Relaxed structures: P4132 Nb3Al2C(100) on Fm-3m CaTe(100)

2 cells of Nb3Al2C(100) on 5 of CaTe(100), with [01-1] along [01-3]; the film is strained by +0.4% and +0.4% in the plane and −0.2% along its normal. The learned potential PET-MAD placed the film on the substrate, for up to three pairs of terminations. DFT then relaxed up to 6 Å on each side of the interface, with the rest of the substrate held and the rest of the film rigid, and the same atoms of each slab alone.

The interface (28 Al, 14 C, 30 Ca, 42 Nb and 30 Te atoms), relaxed in r2SCAN+rVV10:
144
Lattice="4.497 8.994 0 -8.994 4.497 0 0 0 43.2" pbc="T T F"
Te -8.991 4.496 6.617
Te -4.494 4.496 6.617
Te 0.003 4.496 6.617
Te -4.494 8.993 6.617
Te 0.003 8.993 6.617
Ca -2.244 2.248 6.782
Ca -6.741 6.745 6.782
Ca -2.244 6.745 6.782
Ca 2.253 6.745 6.782
Ca -2.244 11.242 6.782
Ca -8.987 4.5 9.822
Ca -4.49 4.5 9.822
Ca 0.007 4.5 9.822
Ca -4.49 8.997 9.822
Ca 0.007 8.997 9.822
Te -2.246 2.25 9.874
Te -6.743 6.747 9.874
Te -2.246 6.747 9.874
Te 2.251 6.747 9.874
Te -2.246 11.244 9.874
Te 0 0 13.028
Ca -2.248 2.248 13.028
Te -4.497 4.497 13.028
Te 0 4.497 13.028
Ca -6.745 6.745 13.028
Ca -2.248 6.745 13.028
Ca 2.248 6.745 13.028
Te -4.497 8.994 13.028
Te 0 8.994 13.028
Ca -2.248 11.242 13.028
Ca 0 0 16.208
Te -2.248 2.248 16.208
Ca -4.497 4.497 16.208
Ca 0 4.497 16.208
Te -6.745 6.745 16.208
Te -2.248 6.745 16.208
Te 2.248 6.745 16.208
Ca -4.497 8.994 16.208
Ca 0 8.994 16.208
Te -2.248 11.242 16.208
Te -0.034 0.049 19.291
Te -4.542 9.032 19.301
Ca -2.292 2.257 19.364
Te -4.512 4.489 19.384
Ca -2.292 6.735 19.403
Ca -6.728 6.766 19.398
Ca 2.183 6.813 19.42
Ca -2.293 11.274 19.355
Te -0.019 4.515 19.455
Te -0.073 9.008 19.463
Ca 0.08 0.227 22.335
Ca -4.68 9.197 22.345
Te -2.478 11.329 22.499
Te -2.328 2.085 22.576
Ca -4.572 4.305 22.594
Te -2.491 6.684 22.649
Te -6.598 6.786 22.621
Ca 0.165 4.519 22.677
Te 2.199 7.029 22.73
Ca -0.382 8.975 22.74
Nb -4.442 6.754 24.933
C 0.32 5.202 24.969
Nb 2.178 9.05 24.962
Nb -3.979 12.241 25.224
Al -2.041 2.895 25.267
Nb -1.654 5.731 25.28
Al -4.158 9.502 25.301
C -6.594 3.736 25.714
Nb 1.967 6.223 25.667
Al -6.923 5.869 25.909
Nb -4.618 4.115 25.978
Al -0.252 8.337 26.042
C 3.246 7.951 26.399
C -3.397 5.804 26.528
Nb 0.302 3.882 26.616
Nb -1.978 10.702 26.69
Al -5.827 8.273 26.883
Al 0.913 10.579 26.912
Nb -0.618 1.046 27
Nb -2.836 7.815 27.098
Nb -2.288 4.335 27.74
Nb -4.657 11.031 27.708
Al -7.081 4.151 27.86
Al -0.303 6.412 27.863
Nb 1.925 8.159 28.173
C -0.665 2.89 28.264
Nb -4.771 5.93 28.276
C -2.941 9.677 28.279
Al 1.929 5.265 28.622
Al -4.802 3.036 28.676
Nb -7.545 6.82 28.823
Nb -0.828 9.118 28.849
Nb -2.155 1.828 29.468
Nb -4.398 8.594 29.492
Al -4.508 13.312 29.63
Al -2.226 6.57 29.661
Nb -0.442 4.267 30.027
C -5.709 6.891 30.041
C 1.063 9.116 30.017
Nb -2.714 11.042 30.02
Al -3.364 4.322 30.425
Al -5.612 11.068 30.425
Nb -6.261 4.817 30.609
Nb 0.484 7.066 30.609
Nb -6.792 8.396 31.239
Nb -0.046 10.644 31.239
Al 0.186 1.757 31.407
Al -2.063 8.502 31.407
C 0.503 5.199 31.815
Nb -4.37 6.716 31.797
Nb 2.375 8.964 31.797
C -1.746 11.944 31.815
Al -2.068 2.88 32.196
Al -4.316 9.626 32.196
Nb -1.565 5.769 32.375
Nb -3.814 12.515 32.375
Nb -4.741 4.048 33.008
Nb 2.004 6.296 33.008
Al -6.884 6.067 33.195
Al -0.139 8.316 33.195
Nb 0.344 3.859 33.587
C -3.422 5.754 33.562
C 3.323 8.003 33.562
Nb -1.905 10.605 33.587
Al -5.758 8.304 33.972
Al 0.987 10.552 33.972
Nb -0.598 1.091 34.078
Nb -2.846 7.836 34.078
Nb -2.264 4.258 34.772
Nb -4.512 11.004 34.772
Al -7.047 4.153 35.038
Al -0.302 6.402 35.038
Nb -4.797 5.939 35.169
Nb 1.948 8.188 35.169
C -0.618 2.961 35.409
C -2.867 9.707 35.409
Al -4.637 3.028 35.782
Al 2.108 5.277 35.782
Nb -7.655 6.867 35.849
Nb -0.91 9.115 35.849
Nb -2.069 1.777 36.376
Nb -4.317 8.522 36.376
Al -2.43 6.551 36.601
Al 4.316 8.799 36.601

The strained slab of P4132 Nb3Al2C(100) alone (28 Al, 14 C and 42 Nb atoms), relaxed in r2SCAN+rVV10:
84
Lattice="4.497 8.994 0 -8.994 4.497 0 0 0 25.6" pbc="T T F"
Nb 2.241 9.078 7.034
C -1.953 11.991 6.987
Nb -4.679 6.755 7.072
Al -2.095 2.911 7.182
Al -4.347 9.637 7.197
Nb -1.881 5.669 7.312
Nb -3.889 12.491 7.317
C 0.075 6.022 7.65
Nb -4.931 4.027 7.806
Nb 2.073 6.386 7.894
Al -0.211 8.17 7.978
Al -7.111 6.113 8.104
C -3.642 5.753 8.499
C 3.29 8.071 8.508
Nb 0.137 4.017 8.649
Nb -2.014 10.617 8.59
Al -5.93 8.371 8.909
Al 0.869 10.58 8.895
Nb -0.689 1.147 9.071
Nb -2.97 7.848 9.064
Nb -2.489 4.357 9.731
Nb -4.62 11.117 9.723
Al -7.136 4.205 9.898
Al -0.432 6.445 9.874
C -0.786 2.995 10.285
Nb -4.92 5.975 10.283
Nb 1.889 8.225 10.268
C -2.995 9.695 10.29
Al -4.901 3.057 10.642
Al 1.849 5.342 10.659
Nb -0.882 9.112 10.843
Nb -7.674 6.936 10.864
Nb -2.226 1.901 11.502
Nb -4.495 8.635 11.491
Al -2.35 6.619 11.658
Al 4.416 8.873 11.669
Nb -0.562 4.349 12.04
C 0.96 9.188 12.048
Nb -2.785 11.069 12.039
C -5.803 6.941 12.057
Al -3.46 4.374 12.442
Al 3.285 6.622 12.442
Nb -6.358 4.869 12.626
Nb 0.388 7.118 12.626
Nb -6.888 8.448 13.256
Nb -0.143 10.696 13.256
Al 0.089 1.809 13.424
Al -2.159 8.554 13.424
C 0.406 5.251 13.832
Nb -4.467 6.768 13.814
Nb 2.279 9.016 13.814
C -1.842 11.996 13.832
Al -2.164 2.932 14.213
Al -4.413 9.678 14.213
Nb -1.662 5.821 14.392
Nb -3.91 12.567 14.392
Nb -4.838 4.1 15.025
Nb 1.908 6.348 15.025
Al -6.981 6.119 15.212
Al -0.235 8.368 15.212
Nb 0.247 3.911 15.604
C -3.519 5.806 15.579
C 3.227 8.055 15.579
Nb -2.001 10.657 15.604
Al -5.855 8.356 15.989
Al 0.891 10.604 15.989
Nb -0.694 1.143 16.096
Nb -2.943 7.888 16.096
Nb -2.36 4.31 16.789
Nb -4.609 11.055 16.789
Al -7.144 4.205 17.055
Al -0.398 6.453 17.055
Nb -4.894 5.991 17.186
Nb 1.852 8.24 17.186
C -0.715 3.013 17.426
C -2.963 9.759 17.426
Al -4.734 3.08 17.799
Al 2.012 5.329 17.799
Nb -7.752 6.919 17.866
Nb -1.006 9.167 17.866
Nb -2.165 1.828 18.393
Nb -4.414 8.574 18.393
Al -2.526 6.603 18.618
Al 4.219 8.851 18.618

The interface (28 Al, 14 C, 30 Ca, 42 Nb and 30 Te atoms), relaxed in r2SCAN+rVV10:
144
Lattice="4.497 8.994 0 -8.994 4.497 0 0 0 43.2" pbc="T T F"
Te -8.991 4.496 6.82
Te -4.494 4.496 6.82
Te 0.003 4.496 6.82
Te -4.494 8.993 6.82
Te 0.003 8.993 6.82
Ca -2.244 2.248 6.985
Ca -6.741 6.745 6.985
Ca -2.244 6.745 6.985
Ca 2.253 6.745 6.985
Ca -2.244 11.242 6.985
Ca -8.987 4.5 10.026
Ca -4.49 4.5 10.026
Ca 0.007 4.5 10.026
Ca -4.49 8.997 10.026
Ca 0.007 8.997 10.026
Te -2.246 2.25 10.078
Te -6.743 6.747 10.078
Te -2.246 6.747 10.078
Te 2.251 6.747 10.078
Te -2.246 11.244 10.078
Te 0 0 13.231
Ca -2.248 2.248 13.231
Te -4.497 4.497 13.231
Te 0 4.497 13.231
Ca -6.745 6.745 13.231
Ca -2.248 6.745 13.231
Ca 2.248 6.745 13.231
Te -4.497 8.994 13.231
Te 0 8.994 13.231
Ca -2.248 11.242 13.231
Ca 0 0 16.411
Te -2.248 2.248 16.411
Ca -4.497 4.497 16.411
Ca 0 4.497 16.411
Te -6.745 6.745 16.411
Te -2.248 6.745 16.411
Te 2.248 6.745 16.411
Ca -4.497 8.994 16.411
Ca 0 8.994 16.411
Te -2.248 11.242 16.411
Te 0.027 0.088 19.534
Te -4.506 4.45 19.514
Ca -2.305 11.233 19.501
Ca -2.234 2.246 19.626
Ca -2.25 6.695 19.571
Ca -6.695 6.774 19.577
Ca 2.298 6.773 19.595
Te -4.499 8.972 19.609
Te 0.005 8.987 19.569
Te 0.046 4.478 19.715
Te -2.395 11.275 22.549
Ca -4.556 4.254 22.583
Ca 0.087 0.307 22.66
Te -2.388 6.525 22.671
Te 2.507 7.011 22.743
Ca -0.185 8.957 22.674
Ca -4.325 8.929 22.906
Ca 0.365 4.556 23.004
Te -6.509 6.769 23.074
Te -2.359 2.107 23.242
Nb -4.349 11.432 24.899
Nb -2.114 4.706 24.971
Al -6.868 4.454 25.177
Al -0.172 6.837 25.187
C -0.419 3.62 25.325
Nb -4.641 6.317 25.45
Nb 2.09 8.521 25.403
C -2.74 10.22 25.475
Al -4.57 3.462 25.807
Al 2.183 5.66 25.799
Nb -7.557 7.308 25.918
Nb -0.878 9.472 26.04
Nb -1.915 2.24 26.467
Nb -4.205 9.005 26.518
Al 0.097 0.261 26.646
Al -2.142 7.006 26.789
C -5.565 7.326 27.041
C 1.17 9.599 27.021
Nb -0.328 4.726 27.24
Nb -2.583 11.495 27.244
Al -5.468 11.504 27.539
Al -3.202 4.746 27.565
Nb -6.129 5.28 27.741
Nb 0.642 7.52 27.761
Nb -6.653 8.763 28.314
Nb 0.109 11.011 28.305
Al 0.325 2.151 28.477
Al -1.935 8.915 28.55
C -6.051 3.409 28.92
C 0.689 5.651 28.934
Nb -4.215 7.149 28.911
Nb 2.527 9.397 28.878
Al -1.911 3.276 29.283
Al -4.184 10.044 29.285
Nb -1.417 6.199 29.506
Nb -3.67 12.966 29.489
Nb -4.584 4.479 30.129
Nb 2.161 6.734 30.137
Al -6.745 6.506 30.301
Al 0.001 8.755 30.301
Nb 0.467 4.303 30.681
C -3.302 6.183 30.685
C 3.443 8.431 30.685
Nb -1.782 11.048 30.681
Al -3.371 2.008 31.065
Al -5.62 8.754 31.065
Nb -0.469 1.504 31.252
Nb -2.718 8.25 31.252
Nb -2.187 4.676 31.848
Nb -4.435 11.422 31.848
Al -6.902 4.585 32.067
Al -0.157 6.834 32.067
C -0.485 3.332 32.435
C -2.733 10.078 32.435
Nb -4.617 6.366 32.461
Nb 2.129 8.615 32.461
Al -4.663 3.461 32.845
Al 2.083 5.71 32.845
Nb -7.387 7.31 33.039
Nb -0.642 9.558 33.039
Nb -2.009 2.26 33.619
Nb -4.258 9.006 33.619
Al -8.836 4.743 33.811
Al -2.09 6.991 33.811
Nb -0.351 4.684 34.133
Nb -2.6 11.429 34.133
C -5.612 7.35 34.291
C 1.134 9.599 34.291
Al -3.24 4.764 34.621
Al 3.505 7.012 34.621
Nb -6.107 5.233 34.785
Nb 0.638 7.481 34.785
Nb 2.218 4.462 35.42
Nb -0.031 11.207 35.42
Al 0.409 2.08 35.667
Nb -4.147 7.188 35.739
Al -1.84 8.825 35.667
Nb 2.598 9.436 35.739
C -6.205 3.378 35.922
C 0.541 5.626 35.922
Al -1.949 3.237 36.318
Al -4.198 9.983 36.318
Nb -1.325 6.047 36.414
Nb -3.573 12.793 36.414

The strained slab of P4132 Nb3Al2C(100) alone (28 Al, 14 C and 42 Nb atoms), relaxed in r2SCAN+rVV10:
84
Lattice="4.497 8.994 0 -8.994 4.497 0 0 0 25.6" pbc="T T F"
Al -6.842 4.644 7.113
Nb -2.003 4.729 7.069
Al -0.096 6.892 7.113
Nb -4.251 11.475 7.069
C -0.515 3.508 7.533
C -2.764 10.254 7.533
Nb -4.584 6.279 7.744
Nb 2.162 8.527 7.744
Al -4.505 3.438 7.784
Al 2.241 5.686 7.784
Nb -7.584 7.305 8.072
Nb -0.838 9.554 8.072
Nb -1.939 2.249 8.654
Nb -4.187 8.994 8.654
Al -8.813 4.763 8.845
Al -2.068 7.011 8.845
C -5.592 7.365 9.175
C 1.153 9.614 9.175
Nb -0.323 4.749 9.345
Nb -2.572 11.494 9.345
Al -3.188 4.745 9.652
Al -5.437 11.49 9.652
Nb -6.113 5.275 9.857
Nb 0.632 7.524 9.857
Nb -6.642 8.78 10.424
Nb 0.103 11.028 10.424
Al 0.333 2.172 10.636
Al -1.915 8.918 10.636
C -6.035 3.417 11.04
C 0.711 5.665 11.04
Nb -4.207 7.149 11.016
Nb 2.538 9.397 11.016
Al -1.91 3.297 11.401
Al -4.158 10.042 11.401
Nb -1.397 6.22 11.618
Nb -3.646 12.966 11.618
Nb -4.57 4.491 12.258
Nb 2.175 6.739 12.258
Al -6.727 6.518 12.416
Al 0.019 8.767 12.416
Nb 0.484 4.315 12.797
C -3.284 6.194 12.801
C 3.461 8.443 12.801
Nb -1.764 11.06 12.797
Al -3.354 2.02 13.181
Al -5.602 8.765 13.181
Nb -0.451 1.516 13.368
Nb -2.7 8.262 13.368
Nb -2.169 4.688 13.964
Nb -4.418 11.434 13.964
Al -6.884 4.597 14.183
Al -0.139 6.846 14.183
C -0.467 3.344 14.551
Nb -4.599 6.378 14.577
Nb 2.147 8.627 14.577
C -2.716 10.09 14.551
Al -4.645 3.473 14.961
Al 2.1 5.722 14.961
Nb -7.37 7.322 15.155
Nb -0.624 9.57 15.155
Nb -1.992 2.272 15.735
Nb -4.24 9.018 15.735
Al -8.818 4.755 15.927
Al -2.072 7.003 15.927
Nb -0.333 4.695 16.249
Nb -2.582 11.441 16.249
C -5.594 7.362 16.406
C 1.151 9.611 16.406
Al -3.223 4.776 16.737
Al -5.471 11.521 16.737
Nb -6.09 5.245 16.9
Nb 0.656 7.493 16.9
Nb 2.236 4.473 17.536
Nb -0.013 11.219 17.536
Al 0.426 2.092 17.783
Al -1.822 8.837 17.783
Nb -4.13 7.199 17.855
Nb 2.616 9.448 17.855
C -6.187 3.39 18.037
C 0.559 5.638 18.037
Al -1.931 3.249 18.434
Al -4.18 9.995 18.434
Nb -1.307 6.059 18.53
Nb -3.555 12.805 18.53

The interface (28 Al, 14 C, 30 Ca, 42 Nb and 30 Te atoms), relaxed in r2SCAN+rVV10:
144
Lattice="4.497 8.994 0 -8.994 4.497 0 0 0 43.2" pbc="T T F"
Te -8.991 4.496 6.795
Te -4.494 4.496 6.795
Te 0.003 4.496 6.795
Te -4.494 8.993 6.795
Te 0.003 8.993 6.795
Ca -2.244 2.248 6.959
Ca -6.741 6.745 6.959
Ca -2.244 6.745 6.959
Ca 2.253 6.745 6.959
Ca -2.244 11.242 6.959
Ca -8.987 4.5 10
Ca -4.49 4.5 10
Ca 0.007 4.5 10
Ca -4.49 8.997 10
Ca 0.007 8.997 10
Te -2.246 2.25 10.052
Te -6.743 6.747 10.052
Te -2.246 6.747 10.052
Te 2.251 6.747 10.052
Te -2.246 11.244 10.052
Te 0 0 13.205
Ca -2.248 2.248 13.205
Te -4.497 4.497 13.205
Te 0 4.497 13.205
Ca -6.745 6.745 13.205
Ca -2.248 6.745 13.205
Ca 2.248 6.745 13.205
Te -4.497 8.994 13.205
Te 0 8.994 13.205
Ca -2.248 11.242 13.205
Ca 0 0 16.385
Te -2.248 2.248 16.385
Ca -4.497 4.497 16.385
Ca 0 4.497 16.385
Te -6.745 6.745 16.385
Te -2.248 6.745 16.385
Te 2.248 6.745 16.385
Ca -4.497 8.994 16.385
Ca 0 8.994 16.385
Te -2.248 11.242 16.385
Te -4.492 8.996 19.398
Te -0.001 4.48 19.509
Ca -2.257 6.723 19.467
Ca 2.272 6.766 19.532
Ca -2.248 2.229 19.586
Te -4.527 4.482 19.63
Ca -6.762 6.744 19.593
Te 0.02 8.992 19.606
Ca -2.213 11.248 19.572
Te -8.959 4.507 19.698
Ca -4.324 9.077 22.363
Te -2.358 6.716 22.512
Ca -0.031 4.723 22.6
Te 2.439 6.683 22.649
Ca -0.033 8.697 22.835
Te -2.206 2.325 22.896
Ca -4.652 4.764 22.898
Te -2.055 11.157 22.942
Te -6.899 6.992 22.968
Ca -8.81 4.438 23.106
Al -4.305 7.331 24.963
Nb -6.33 9.224 25.032
Al 2.197 9.436 25.036
Nb -4.252 2.414 25.067
Nb -0.802 3.066 25.567
Nb -2.889 9.874 25.59
Al -0.002 5.975 25.706
Al -6.712 3.791 25.792
C -4.893 10.437 26.043
C -2.706 3.701 26.079
Nb -6.867 6.644 26.148
Nb -0.148 8.958 26.329
Al -0.115 0.378 26.453
Al -2.318 7.146 26.552
Nb -4.325 4.975 26.653
Nb 2.412 7.144 26.706
Nb -2.669 1.849 27.415
Nb -4.949 8.58 27.403
Al 1.169 4.527 27.456
Al -1.104 11.3 27.537
C -5.523 6.521 27.831
Nb -3.964 11.359 27.849
Nb -1.721 4.598 27.883
C 1.27 8.735 27.882
Al 0.037 2.305 28.263
Al -2.229 9.063 28.311
Nb -6.795 4.809 28.465
Nb -0.037 7.01 28.464
Nb -3.658 6.493 29.093
Nb 3.107 8.752 29.086
Al -4.148 3.621 29.284
Al 2.595 5.855 29.27
C -1.59 5.942 29.648
C -3.818 12.683 29.649
Nb -6.461 7.46 29.671
Nb 0.29 9.696 29.667
Al -1.891 2.49 30.063
Al -4.157 9.233 30.063
Nb 0.121 4.641 30.232
Nb -2.123 11.382 30.235
Nb -8.355 5.554 30.868
Nb -1.609 7.802 30.868
Al -5.45 5.056 31.056
Al 1.295 7.305 31.056
C 1.219 3.119 31.441
Nb -2.546 5.006 31.437
C -1.03 9.864 31.441
Nb -4.795 11.752 31.437
Al -4.329 7.304 31.819
Al 2.417 9.552 31.819
Nb -4.228 2.572 31.993
Nb -6.477 9.317 31.993
Nb -0.651 3.098 32.61
Nb -2.899 9.843 32.61
Al -6.902 3.782 32.821
Al -0.157 6.03 32.821
C -2.752 3.662 33.174
Nb -6.864 6.65 33.207
Nb -0.118 8.898 33.207
C -5.001 10.407 33.174
Al -0.143 0.406 33.596
Al -2.391 7.152 33.596
Nb -4.424 5.03 33.795
Nb 2.321 7.278 33.795
Nb -2.687 1.809 34.413
Nb -4.936 8.555 34.413
Al 1.132 4.574 34.552
Al -1.117 11.319 34.552
Nb -1.756 4.636 34.841
Nb -4.005 11.382 34.841
C -5.535 6.481 34.995
C 1.21 8.729 34.995
Al -0.062 2.319 35.405
Al -2.311 9.064 35.405
Nb -6.847 4.762 35.664
Nb -0.102 7.011 35.664
Nb -3.702 6.39 36.199
Nb 3.043 8.639 36.199
Al -4.042 3.574 36.31
Al 2.703 5.823 36.31
C -1.722 6.005 36.443
Nb -6.593 7.465 36.443
Nb 0.152 9.714 36.443
C -3.971 12.751 36.443

The strained slab of P4132 Nb3Al2C(100) alone (28 Al, 14 C and 42 Nb atoms), relaxed in r2SCAN+rVV10:
84
Lattice="4.497 8.994 0 -8.994 4.497 0 0 0 25.6" pbc="T T F"
Al -4.422 7.314 6.973
Al 2.323 9.562 6.973
Nb -4.079 2.437 7.249
Nb -6.327 9.182 7.249
Nb -0.685 3.072 7.748
Nb -2.934 9.817 7.748
Al -6.662 3.697 7.832
Al 0.083 5.946 7.832
C -2.625 3.681 8.187
C -4.874 10.427 8.187
Nb -6.809 6.66 8.407
Nb -0.064 8.909 8.407
Al -0.079 0.362 8.578
Al -2.328 7.108 8.578
Nb -4.291 4.955 8.831
Nb 2.455 7.204 8.831
Nb -2.647 1.822 9.546
Nb -4.896 8.568 9.546
Al 1.205 4.524 9.64
Al -1.043 11.27 9.64
Nb -1.675 4.583 10.007
C -5.444 6.494 10.018
C 1.301 8.743 10.018
Nb -3.924 11.328 10.008
Al 0.076 2.278 10.414
Al -2.172 9.024 10.414
Nb -6.748 4.766 10.588
Nb -0.003 7.014 10.587
Nb -3.601 6.476 11.239
Nb 3.145 8.725 11.239
Al -4.104 3.601 11.416
Al 2.642 5.849 11.416
C -1.531 5.924 11.788
Nb -6.416 7.434 11.814
Nb 0.33 9.682 11.814
C -3.78 12.67 11.788
Al -1.857 2.472 12.205
Al -4.105 9.218 12.205
Nb 0.168 4.626 12.371
Nb -2.081 11.372 12.371
Nb -8.312 5.539 13.009
Nb -1.567 7.788 13.009
Al -5.408 5.042 13.197
Al 1.338 7.29 13.197
C 1.261 3.104 13.582
Nb -2.504 4.992 13.578
C -0.987 9.85 13.582
Nb -4.752 11.737 13.578
Al -4.286 7.289 13.959
Al 2.459 9.538 13.959
Nb -4.186 2.557 14.134
Nb -6.434 9.303 14.134
Nb -0.608 3.083 14.751
Nb -2.857 9.829 14.751
Al -6.86 3.767 14.962
Al -0.114 6.016 14.962
C -2.71 3.647 15.315
Nb -6.821 6.635 15.348
Nb -0.076 8.884 15.348
C -4.958 10.393 15.315
Al -0.1 0.392 15.737
Al -2.349 7.137 15.737
Nb -4.382 5.015 15.935
Nb 2.364 7.264 15.935
Nb -2.645 1.794 16.553
Nb -4.893 8.54 16.553
Al 1.174 4.559 16.693
Al -1.074 11.305 16.693
Nb -1.714 4.622 16.982
Nb -3.962 11.367 16.982
C -5.493 6.466 17.135
C 1.253 8.715 17.135
Al -0.02 2.304 17.546
Al -2.268 9.05 17.546
Nb -6.805 4.748 17.805
Nb -0.059 6.996 17.805
Nb -3.66 6.376 18.34
Nb 3.086 8.624 18.34
Al -3.999 3.56 18.451
Al 2.746 5.808 18.451
C -1.68 5.991 18.583
Nb -6.551 7.451 18.584
Nb 0.195 9.699 18.584
C -3.928 12.736 18.583
